Relaxed structures from a DFT study of interstitial Cl in Al7BN8 (Cm)

They can include metastable forms and reference structures, such as a clean host or a free molecule. Learned potentials proposed many of the starting structures, and made any amorphous part.

A periodic cell (Al105B15ClN120, charge -1), relaxed in r2SCAN:
241
Lattice="9.7746 -9.1373 5.2844 -9.7746 -9.1373 -5.2844 4.8652 -9.1373 -10.5552" pbc="T T T"
Al -4.844 -16.712 -13.156
N -1.864 -16.751 -13.083
Al 0.052 -16.757 -13.149
Al 0.065 -13.697 -13.145
N -1.929 -19.313 -12.989
N 0.901 -21.253 -12.287
N 0.635 -18.284 -12.31
B -2.459 -18.125 -12.278
N -4.25 -15.207 -12.282
Al -2.408 -15.173 -12.258
N 0.82 -15.224 -12.3
N 2.993 -21.317 -10.674
N 2.992 -15.225 -10.685
N -1.904 -12.204 -10.686
N 3.112 -24.369 -10.564
Al 0.129 -21.312 -10.577
Al -0.03 -18.264 -10.595
N 3.126 -18.275 -10.557
N -1.928 -18.212 -10.623
Al -4.906 -15.222 -10.568
Al -0.005 -12.195 -10.561
N -1.76 -15.209 -10.533
Al 0.117 -15.224 -10.547
N 3.144 -12.189 -10.548
Al 2.473 -22.879 -9.675
N 0.594 -19.766 -9.661
Al 2.477 -19.762 -9.669
N 0.608 -16.773 -9.661
Al 2.481 -16.783 -9.676
Al 2.506 -13.678 -9.652
Al 2.503 -10.702 -9.653
N 5.484 -25.915 -9.649
N 5.489 -22.827 -9.649
N 5.493 -19.822 -9.644
N -4.291 -16.709 -9.636
Al -2.406 -16.689 -9.629
N 5.485 -16.731 -9.63
N -4.278 -13.732 -9.646
Al -2.402 -13.735 -9.637
N 0.623 -13.685 -9.637
N 5.542 -13.711 -9.647
N 0.62 -10.701 -9.64
N 5.533 -10.648 -9.644
Al 4.933 -22.856 -7.876
Al 0.057 -19.812 -7.887
Al 4.927 -19.825 -7.873
Al 9.842 -19.82 -7.86
Al 4.893 -16.857 -7.868
Al 0.069 -16.739 -7.885
Al -4.828 -13.684 -7.864
Al 0.073 -13.718 -7.863
Al 5 -13.724 -7.859
Al -4.834 -10.69 -7.862
Al 0.078 -10.665 -7.861
Al 4.98 -10.645 -7.875
N 3.015 -22.976 -7.834
N 7.92 -22.702 -7.808
N 7.924 -19.985 -7.809
N 3.013 -19.684 -7.827
N 3.002 -16.906 -7.826
Al 9.83 -16.745 -7.848
N -1.846 -16.617 -7.801
N -1.844 -13.829 -7.798
N 3.077 -13.603 -7.806
N 3.057 -10.791 -7.809
N -1.84 -10.557 -7.794
N 3.016 -7.484 -7.827
N 7.88 -16.822 -7.737
Cl 7.772 -14.236 -7.606
B -7.338 -12.13 -7.145
Al 7.431 -11.881 -7.093
N 0.637 -21.33 -7.028
Al 2.476 -21.333 -7.02
N 5.699 -21.339 -7.027
B 7.344 -21.349 -7.019
N 10.433 -21.326 -6.993
N 0.797 -18.279 -7.038
B 2.427 -18.28 -7.023
N 5.517 -18.341 -6.985
N 10.58 -18.278 -7.01
N -4.059 -15.234 -7.031
B -2.425 -15.235 -7.005
N 0.669 -15.235 -7.013
Al 2.508 -15.246 -6.995
N 10.378 -15.161 -7.049
N -4.247 -12.184 -6.978
Al -2.412 -12.189 -6.967
N 0.85 -12.194 -7.026
B 2.477 -12.187 -7.008
N 5.592 -12.179 -7.03
B -2.424 -9.154 -6.98
N -4.059 -9.15 -7.023
N 0.672 -9.149 -7.008
Al 2.515 -9.141 -6.992
N 5.648 -9.069 -7.005
Al 7.354 -18.428 -6.946
N 5.608 -15.4 -6.94
B 7.184 -15.697 -6.764
N -6.842 -12.113 -5.743
N 2.957 -18.276 -5.438
N 12.76 -18.288 -5.406
N -1.872 -15.252 -5.42
N 3.004 -12.191 -5.414
N -1.878 -9.138 -5.404
N 2.968 -6.103 -5.44
N 3.12 -21.328 -5.302
Al 5 -21.336 -5.27
Al 0.103 -18.275 -5.284
Al 4.853 -18.316 -5.272
Al 9.886 -18.3 -5.253
N 7.818 -15.395 -5.292
Al 9.749 -15.254 -5.304
Al 0.015 -15.24 -5.295
N -1.706 -12.173 -5.272
Al 0.154 -12.18 -5.27
Al 4.908 -12.188 -5.312
N 8.017 -12.185 -5.335
Al -9.74 -9.158 -5.288
N -6.627 -9.16 -5.265
Al -4.75 -9.134 -5.268
Al 0.013 -9.142 -5.288
N 3.134 -9.134 -5.257
Al 5.01 -9.118 -5.258
Al 0.119 -6.102 -5.283
N 8.006 -18.341 -5.229
Al 4.954 -15.283 -5.203
N 3.098 -15.248 -5.248
Al -4.971 -12.161 -5.21
N -4.153 -13.7 -4.454
N 0.584 -19.826 -4.404
Al 2.464 -19.827 -4.435
N 5.495 -19.803 -4.358
Al -2.397 -16.783 -4.379
N 0.6 -16.742 -4.367
Al 2.475 -16.743 -4.362
N 10.382 -16.742 -4.38
Al 12.264 -16.731 -4.389
Al -2.32 -13.681 -4.411
N 0.62 -13.736 -4.371
Al 2.497 -13.739 -4.374
N 5.491 -13.703 -4.386
Al 7.369 -13.695 -4.412
N 10.352 -13.741 -4.39
Al -2.37 -10.692 -4.373
N 5.502 -10.688 -4.379
Al 7.388 -10.68 -4.392
N -4.213 -10.642 -4.393
N 0.644 -10.636 -4.369
Al 2.517 -10.631 -4.377
Al -7.268 -7.663 -4.37
N -4.265 -7.577 -4.375
Al -2.387 -7.588 -4.379
N 0.617 -7.638 -4.367
Al 2.496 -7.643 -4.373
N 0.599 -4.552 -4.4
Al 2.481 -4.554 -4.422
Al 7.371 -19.821 -4.34
Al 7.345 -16.899 -4.276
N 5.463 -16.833 -4.327
Al -7.173 -10.721 -4.324
N -6.195 -12.288 -3.414
Al -4.689 -13.513 -2.717
Al -4.915 -10.679 -2.659
N 3.02 -19.882 -2.642
Al 0.063 -16.767 -2.586
Al 4.935 -16.765 -2.556
Al 9.851 -16.781 -2.593
Al 0.082 -13.694 -2.59
Al 4.962 -13.723 -2.596
Al 9.827 -13.705 -2.606
N 7.91 -13.591 -2.555
Al 0.1 -10.67 -2.593
Al 4.965 -10.651 -2.598
Al 0.077 -7.599 -2.587
Al 4.956 -7.619 -2.58
Al 0.068 -4.586 -2.618
N 3.033 -4.48 -2.623
N -1.858 -16.875 -2.534
N 7.934 -16.914 -2.487
N 3.025 -16.635 -2.518
N 3.048 -13.832 -2.535
N -1.825 -13.578 -2.542
N -1.797 -10.774 -2.532
N 7.914 -10.794 -2.538
N 3.053 -10.536 -2.528
N 3.041 -7.739 -2.518
N -1.836 -7.485 -2.535
N -1.845 -4.701 -2.546
N 0.824 -15.232 -1.753
N 10.578 -15.238 -1.759
N 5.704 -12.188 -1.753
N 0.772 -3.038 -1.823
N 0.652 -18.283 -1.736
Al 2.495 -18.301 -1.705
Al -2.404 -15.211 -1.734
B 2.454 -15.243 -1.725
N 5.543 -15.236 -1.732
Al 7.384 -15.243 -1.718
B 12.212 -15.243 -1.743
N 0.677 -12.185 -1.725
Al 2.514 -12.186 -1.715
B 7.331 -12.188 -1.741
B -2.393 -12.14 -1.718
Al -2.395 -9.145 -1.732
N 0.838 -9.133 -1.747
B 2.46 -9.126 -1.725
N 5.544 -9.139 -1.727
Al 7.384 -9.135 -1.721
B -2.419 -6.093 -1.737
N 0.669 -6.085 -1.725
Al 2.513 -6.075 -1.719
Al -2.364 -3.052 -1.718
N 2.984 -15.235 -0.137
N 7.854 -12.189 -0.14
N 2.985 -9.126 -0.121
Al 0.13 -15.235 0.002
Al 4.882 -15.233 -0.011
N 8.018 -15.232 0.007
Al 0.015 -12.187 -0.008
N 3.142 -12.186 0.012
Al 5.017 -12.188 0.009
Al 9.752 -12.193 -0.026
Al 0.137 -9.139 0.004
Al 4.881 -9.137 -0.01
N 8.003 -9.139 0.01
Al 0.03 -6.079 0
Al 5.039 -6.082 0.01
N 3.149 -6.041 0.037
Al 0.166 -3.03 -0.018
Al 2.558 -4.377 0.711
Al 2.504 -13.684 0.901
N 5.497 -13.733 0.91
Al 7.379 -13.745 0.899
Al 2.506 -10.696 0.903
N 5.493 -10.637 0.91
Al 7.374 -10.632 0.897
Al 2.5 -7.569 0.923
N 5.485 -7.644 0.92
Al 9.825 -10.641 2.662
N 7.913 -10.531 2.74
B 7.347 -9.143 3.555

A periodic cell (Al105B15ClN120, charge +1), relaxed in r2SCAN:
241
Lattice="9.7746 -9.1373 5.2844 -9.7746 -9.1373 -5.2844 4.8652 -9.1373 -10.5552" pbc="T T T"
Al 0.042 -16.753 -13.158
Al 0.054 -13.692 -13.155
N -1.846 -19.53 -13.092
N -1.877 -16.842 -13.089
Al -4.843 -16.743 -13.143
N 0.789 -21.288 -12.313
B -2.432 -18.229 -12.312
N 0.655 -18.243 -12.28
N -4.257 -15.227 -12.288
Al -2.421 -15.215 -12.276
N 0.806 -15.23 -12.321
N 2.998 -15.286 -10.779
N 2.951 -21.315 -10.682
N -1.901 -18.249 -10.689
N -1.935 -12.188 -10.689
N 3.09 -24.359 -10.556
Al 4.856 -21.316 -10.559
Al -0.011 -18.26 -10.57
Al 0.07 -15.257 -10.584
Al -4.914 -15.226 -10.572
N -1.785 -15.226 -10.552
Al -0.049 -12.165 -10.594
N 3.125 -12.173 -10.583
Al 0.134 -21.306 -10.55
N 3.125 -18.275 -10.546
Al 2.392 -13.731 -10.017
Al 2.469 -22.871 -9.657
Al 2.479 -19.764 -9.656
Al 2.479 -16.794 -9.672
N -4.294 -16.717 -9.651
Al -2.42 -16.716 -9.661
N -4.298 -13.728 -9.659
Al -2.429 -13.74 -9.665
N 0.59 -13.699 -9.715
N 5.613 -13.731 -9.701
N 0.569 -10.652 -9.715
Al 2.437 -10.669 -9.717
N 5.458 -25.916 -9.637
N 5.467 -22.816 -9.64
N 0.599 -19.757 -9.644
N 5.476 -19.818 -9.636
N 0.606 -16.759 -9.646
N 5.482 -16.709 -9.621
N 5.465 -10.648 -9.618
Cl 3.301 -13.863 -7.988
N 7.861 -13.432 -8.027
Al -0.081 -10.518 -7.978
Al 4.927 -22.86 -7.868
Al 0.066 -19.803 -7.861
Al 4.93 -19.81 -7.866
Al 4.927 -16.811 -7.867
Al 0.029 -16.74 -7.88
Al 9.848 -16.724 -7.859
Al 5.889 -13.762 -7.869
Al -4.816 -13.678 -7.878
Al 0.021 -13.715 -7.937
Al -4.82 -10.659 -7.88
N 2.937 -10.72 -7.856
N 3.013 -22.97 -7.815
N 7.907 -22.71 -7.797
N 7.919 -19.95 -7.806
N 3.015 -19.692 -7.805
N 3.023 -16.97 -7.807
N -1.864 -16.616 -7.821
N -1.869 -13.833 -7.834
N -6.741 -10.76 -7.845
Al 4.907 -10.699 -7.839
N -1.937 -10.478 -7.838
N 3.014 -7.467 -7.812
N 7.914 -16.677 -7.729
N 0.576 -12.069 -7.279
B 2.05 -11.684 -7.057
N 0.647 -21.314 -7.004
Al 2.479 -21.333 -6.991
N 5.688 -21.333 -7.026
B 7.321 -21.346 -7.013
N 10.427 -21.316 -7.01
Al 7.359 -18.369 -6.972
N 0.806 -18.265 -7.027
B 2.44 -18.322 -7.02
N 5.525 -18.305 -6.997
N 10.576 -18.257 -7.037
N -4.066 -15.213 -7.042
B -2.451 -15.21 -7.025
N 0.631 -15.207 -7.01
N 10.361 -15.168 -7.033
N -4.203 -12.166 -7.034
Al -2.356 -12.165 -6.996
B -7.3 -12.125 -7.05
Al 7.436 -11.963 -6.964
N -4.093 -9.125 -7.019
B -2.472 -9.13 -7.004
N 0.622 -9.115 -7.016
Al 2.459 -9.068 -6.974
N 5.67 -9.143 -7.021
Al 2.404 -15.518 -6.853
N 5.808 -15.38 -6.931
N 5.565 -12.183 -6.95
B 7.273 -15.706 -6.733
N 2.22 -12.251 -5.798
N -6.751 -12.085 -5.524
N 2.96 -18.269 -5.408
N 12.735 -18.265 -5.423
N 7.88 -15.325 -5.388
N -1.93 -15.217 -5.418
N -1.917 -9.129 -5.423
N 2.967 -6.084 -5.416
N 3.118 -21.318 -5.273
Al 4.986 -21.327 -5.274
Al 0.118 -18.267 -5.265
Al 4.852 -18.283 -5.281
N 7.991 -18.29 -5.256
Al 9.869 -18.247 -5.299
Al -0.044 -15.212 -5.268
Al 9.782 -15.233 -5.292
N -1.696 -12.167 -5.283
Al 0.273 -12.179 -5.323
Al -4.853 -12.138 -5.324
N -6.651 -9.117 -5.265
Al -4.773 -9.122 -5.267
Al -0.019 -9.134 -5.284
N 3.125 -9.142 -5.256
Al 5.013 -9.139 -5.253
Al 0.123 -6.084 -5.266
N 3.127 -15.229 -5.22
Al 4.998 -15.235 -5.208
Al 5.033 -12.178 -5.179
N 8.029 -12.17 -5.245
N 3.245 -12.129 -4.763
N 0.601 -19.817 -4.375
Al 2.48 -19.828 -4.388
N 5.464 -19.779 -4.379
Al 7.325 -19.778 -4.387
Al -2.401 -16.767 -4.378
N 0.604 -16.719 -4.365
N 10.372 -16.727 -4.369
Al 12.254 -16.716 -4.376
Al 7.422 -13.691 -4.364
N 10.352 -13.73 -4.366
N -4.27 -13.647 -4.398
Al -2.374 -13.636 -4.39
N -4.255 -10.663 -4.377
Al -2.361 -10.692 -4.39
Al -7.278 -10.604 -4.379
Al -7.298 -7.634 -4.372
N -4.279 -7.582 -4.37
Al -2.399 -7.582 -4.395
N 0.613 -7.632 -4.374
Al 2.494 -7.629 -4.372
N 0.61 -4.535 -4.374
Al 2.489 -4.532 -4.379
N 5.478 -16.798 -4.343
Al 7.354 -16.844 -4.302
Al 2.482 -16.737 -4.313
N 0.564 -13.757 -4.318
Al 2.449 -13.755 -4.274
N 5.571 -13.73 -4.329
Al 7.426 -10.654 -4.335
N 0.602 -10.6 -4.331
N 5.573 -10.635 -4.316
Al 2.482 -10.532 -4.211
Al 0.061 -16.745 -2.577
Al 4.937 -16.735 -2.561
Al 9.832 -16.729 -2.584
Al 0.039 -13.685 -2.562
Al 4.951 -13.723 -2.566
Al 9.836 -13.684 -2.578
Al -4.88 -13.636 -2.638
Al 0.052 -10.664 -2.573
Al -4.786 -10.604 -2.605
Al 4.965 -10.619 -2.559
Al 0.085 -7.599 -2.595
Al 4.953 -7.612 -2.585
N -1.838 -7.491 -2.563
Al 0.086 -4.57 -2.598
N -1.865 -16.851 -2.532
N 7.916 -16.86 -2.509
N 3.032 -16.632 -2.502
N -1.873 -13.552 -2.526
N 7.931 -13.578 -2.522
N -1.859 -10.78 -2.527
N 7.934 -10.773 -2.499
N 3.042 -7.721 -2.528
N -1.838 -4.689 -2.547
N 3.045 -4.427 -2.541
N 3.027 -13.885 -2.448
N 3.041 -10.454 -2.408
B -2.408 -6.135 -1.79
Al -2.371 -3.013 -1.777
N 0.819 -3.025 -1.756
N 0.65 -18.267 -1.72
Al 2.492 -18.271 -1.705
Al -2.419 -15.191 -1.729
N 0.804 -15.223 -1.722
B 2.451 -15.203 -1.683
N 5.54 -15.23 -1.704
Al 7.377 -15.214 -1.7
N 10.584 -15.213 -1.742
B 12.212 -15.213 -1.728
B -2.444 -12.17 -1.741
N 0.657 -12.173 -1.716
Al 2.499 -12.178 -1.696
N 5.699 -12.175 -1.74
B 7.337 -12.17 -1.717
Al -2.375 -9.128 -1.723
N 0.818 -9.122 -1.724
B 2.462 -9.133 -1.681
N 5.546 -9.107 -1.699
Al 7.382 -9.119 -1.702
N 0.675 -6.084 -1.735
Al 2.516 -6.084 -1.729
N 2.971 -15.227 -0.093
N 7.859 -12.176 -0.128
N 2.974 -9.106 -0.069
Al 0.108 -15.228 0.019
Al 4.87 -15.223 0.006
N 8.022 -15.224 0.018
N 3.132 -12.18 0.032
Al 5.008 -12.177 0.019
Al 9.759 -12.178 -0.005
Al 0.137 -9.13 0.02
Al 4.873 -9.12 0.007
N 8.019 -9.116 0.019
Al 0.041 -6.08 -0.015
N 3.175 -6.091 0.002
Al 5.052 -6.075 0.002
Al 0.153 -3.051 0.011
Al 2.621 -4.493 0.705
Al 2.484 -13.669 0.913
N 5.499 -13.725 0.914
Al 7.38 -13.733 0.897
Al 2.493 -10.689 0.91
N 5.499 -10.625 0.908
Al 7.379 -10.611 0.889
Al 2.501 -7.551 0.926
N 5.489 -7.622 0.923
Al 4.971 -10.668 2.68
Al 9.845 -10.633 2.687
N 7.927 -10.507 2.73
B 7.345 -9.11 3.54
Al 9.769 -9.14 5.281

A periodic cell (Al105B15ClN120, charge +3, atomic moments summing to 1.4 μB), relaxed in r2SCAN:
241
Lattice="9.7746 -9.1373 5.2844 -9.7746 -9.1373 -5.2844 4.8652 -9.1373 -10.5552" pbc="T T T"
Al -0.018 -22.787 -13.192
Al -4.838 -16.725 -13.154
Al 0.036 -16.748 -13.151
Al 0.053 -13.692 -13.152
N -1.847 -19.521 -13.102
N -1.882 -16.84 -13.082
N 0.772 -21.294 -12.306
B -2.434 -18.218 -12.313
N 0.641 -18.241 -12.272
N -4.255 -15.223 -12.286
Al -2.419 -15.21 -12.265
N 0.803 -15.225 -12.306
N 2.994 -15.288 -10.775
N 2.936 -21.318 -10.689
N -1.927 -18.255 -10.679
N -1.931 -12.195 -10.689
N 3.083 -24.355 -10.559
Al -0.028 -18.262 -10.565
Al -4.908 -15.218 -10.572
Al 0.073 -15.246 -10.562
Al -0.052 -12.171 -10.59
N 3.136 -12.172 -10.591
Al 0.109 -21.313 -10.543
Al 4.84 -21.319 -10.549
N 3.116 -18.281 -10.545
N -1.782 -15.224 -10.539
Al 2.398 -13.727 -10.029
Al 2.445 -10.659 -9.766
Al 2.453 -22.872 -9.657
Al 2.46 -19.767 -9.658
Al 2.472 -16.799 -9.674
Al -2.428 -16.71 -9.654
N -4.285 -13.73 -9.65
Al -2.415 -13.734 -9.651
N 0.604 -13.678 -9.668
N 5.611 -13.738 -9.714
N 0.58 -10.684 -9.665
N 5.482 -10.636 -9.657
N 5.458 -25.913 -9.647
N 5.461 -22.818 -9.641
N 0.578 -19.763 -9.645
N 5.468 -19.823 -9.634
N 0.599 -16.761 -9.643
N -4.306 -16.722 -9.65
N 5.481 -16.715 -9.625
Cl 3.285 -13.869 -7.969
N 7.869 -13.457 -8.04
Al 4.924 -22.858 -7.865
Al 0.046 -19.808 -7.864
Al 4.923 -19.818 -7.861
Al 4.931 -16.829 -7.872
Al 0.023 -16.748 -7.882
Al 5.915 -13.782 -7.897
Al -4.825 -13.686 -7.879
Al 0.079 -13.708 -7.888
N -6.747 -10.763 -7.851
Al -4.83 -10.665 -7.88
N 2.978 -10.662 -7.918
Al 4.969 -10.658 -7.89
Al -0.012 -10.561 -7.914
N 3.006 -22.967 -7.817
N 7.908 -22.715 -7.793
N 7.916 -19.956 -7.803
N 3.004 -19.698 -7.809
N 3.027 -16.986 -7.814
Al 9.84 -16.736 -7.849
N -1.87 -16.613 -7.81
N -1.818 -13.802 -7.816
N -1.879 -10.526 -7.814
N 3.02 -7.448 -7.821
N 7.905 -16.687 -7.72
B -7.309 -12.123 -7.055
B 2.253 -11.635 -7.096
N 0.63 -21.319 -7.011
Al 2.466 -21.336 -6.991
N 5.689 -21.335 -7.024
B 7.321 -21.349 -7.011
N 10.428 -21.318 -7
Al 7.36 -18.382 -6.96
N 0.797 -18.271 -7.03
B 2.437 -18.346 -7.032
N 5.526 -18.316 -6.992
N 10.57 -18.268 -7.022
N -4.056 -15.217 -7.039
B -2.449 -15.236 -7.008
N 0.635 -15.222 -6.998
N 10.351 -15.177 -7.028
N -4.22 -12.173 -7.033
Al -2.392 -12.175 -7.002
N 5.615 -12.171 -7.038
N 0.844 -12.068 -7.032
Al 7.474 -11.972 -7.001
N -4.077 -9.137 -7.021
B -2.458 -9.129 -6.99
N 0.636 -9.111 -7.004
N 5.668 -9.129 -7.025
Al 2.465 -9.015 -6.979
N 5.795 -15.384 -6.936
Al 2.398 -15.565 -6.849
B 7.26 -15.721 -6.73
N 3.153 -12.023 -5.934
N -6.757 -12.089 -5.532
N 2.963 -18.29 -5.412
N 12.733 -18.256 -5.439
N 7.853 -15.329 -5.381
N -1.938 -15.223 -5.41
N -1.924 -9.133 -5.412
N 2.969 -6.075 -5.422
N 3.121 -21.324 -5.277
Al 4.993 -21.329 -5.27
Al 0.107 -18.274 -5.27
Al 4.859 -18.301 -5.277
Al 9.868 -18.268 -5.275
Al -0.062 -15.24 -5.279
Al 9.766 -15.241 -5.29
N -1.75 -12.171 -5.272
Al 5.094 -12.173 -5.301
N 7.989 -12.178 -5.255
Al -4.869 -12.142 -5.326
N -6.649 -9.111 -5.275
Al -4.777 -9.121 -5.271
Al -0.038 -9.105 -5.29
Al 5.001 -9.127 -5.265
Al 0.116 -6.08 -5.27
N 7.994 -18.304 -5.242
N 3.109 -15.26 -5.21
Al 4.987 -15.257 -5.219
Al 0.102 -12.163 -5.218
N 3.104 -9.142 -5.248
N 2.855 -12.202 -4.693
N 0.594 -19.818 -4.382
Al 2.472 -19.843 -4.391
N 5.481 -19.786 -4.368
Al 7.346 -19.796 -4.369
Al -2.416 -16.782 -4.372
N 0.605 -16.72 -4.367
N 10.368 -16.733 -4.367
Al 12.249 -16.712 -4.384
N -4.291 -13.655 -4.401
Al -2.419 -13.659 -4.382
N 5.485 -13.698 -4.37
Al 7.386 -13.698 -4.372
N 10.335 -13.736 -4.37
N -4.278 -10.666 -4.375
Al -2.405 -10.678 -4.379
N 5.49 -10.67 -4.35
Al -7.266 -10.602 -4.4
Al -7.298 -7.639 -4.368
N -4.287 -7.581 -4.37
Al -2.411 -7.573 -4.39
N 0.613 -7.632 -4.371
Al 2.492 -7.59 -4.372
N 0.603 -4.535 -4.38
Al 2.481 -4.529 -4.381
Al 7.351 -16.86 -4.296
Al 2.482 -16.8 -4.313
N 5.473 -16.803 -4.342
N 0.564 -13.742 -4.348
Al 7.389 -10.661 -4.346
N 0.58 -10.604 -4.335
Al 2.386 -13.966 -4.123
Al 2.403 -10.393 -4.104
Al 0.048 -16.751 -2.581
Al 4.938 -16.748 -2.559
Al 9.827 -16.731 -2.586
Al 4.957 -13.717 -2.561
Al 9.817 -13.689 -2.583
Al -4.792 -10.601 -2.6
Al 4.96 -10.635 -2.556
Al 0.07 -7.593 -2.593
Al 4.951 -7.614 -2.583
N -1.85 -7.489 -2.56
N -1.84 -4.684 -2.556
Al 0.081 -4.569 -2.604
N -1.874 -16.851 -2.536
N 7.913 -16.884 -2.5
N 3.03 -16.635 -2.505
Al 0.009 -13.686 -2.549
N -1.887 -13.56 -2.536
N 7.902 -13.589 -2.54
N -1.877 -10.774 -2.53
N 7.904 -10.777 -2.516
Al 0.018 -10.66 -2.543
N 3.037 -7.737 -2.527
N 3.041 -4.44 -2.547
N 3.035 -13.876 -2.405
N 3.041 -10.479 -2.386
B -2.418 -6.139 -1.784
Al -2.369 -3.014 -1.787
N 0.822 -3.026 -1.769
N 0.648 -18.265 -1.736
Al 2.487 -18.277 -1.71
Al -2.432 -15.201 -1.726
N 0.802 -15.219 -1.734
N 5.535 -15.233 -1.716
Al 7.373 -15.226 -1.702
N 10.576 -15.214 -1.745
B 12.21 -15.195 -1.739
B -2.464 -12.168 -1.727
N 0.64 -12.177 -1.718
Al 2.48 -12.18 -1.656
N 5.687 -12.179 -1.741
B 7.322 -12.17 -1.717
Al -2.391 -9.12 -1.715
N 0.811 -9.126 -1.728
B 2.454 -9.121 -1.65
N 5.536 -9.119 -1.709
Al 7.372 -9.124 -1.703
N 0.668 -6.086 -1.742
Al 2.506 -6.089 -1.734
B 2.448 -15.222 -1.642
N 2.962 -15.232 -0.094
N 7.849 -12.177 -0.142
N 2.965 -9.109 -0.075
Al -0.005 -18.268 -0.023
Al 0.099 -15.225 0.017
Al 4.867 -15.223 0.002
N 8.016 -15.225 0.013
N 3.126 -12.182 0.049
Al 5.002 -12.179 0.026
Al 9.75 -12.18 -0.01
Al 0.126 -9.135 0.026
Al 4.868 -9.128 0.006
N 8.011 -9.119 0.015
Al 0.039 -6.087 -0.022
N 3.169 -6.104 -0.008
Al 5.04 -6.087 0.002
Al 0.165 -3.053 -0.005
Al 2.623 -4.502 0.687
Al 2.479 -13.672 0.928
N 5.493 -13.728 0.912
Al 7.374 -13.734 0.893
Al 2.485 -10.691 0.923
N 5.493 -10.627 0.91
Al 7.373 -10.616 0.886
Al 2.498 -7.555 0.93
N 5.478 -7.63 0.927
Al 4.966 -10.671 2.686
Al 9.84 -10.636 2.679
N 7.922 -10.506 2.725
B 7.34 -9.113 3.535
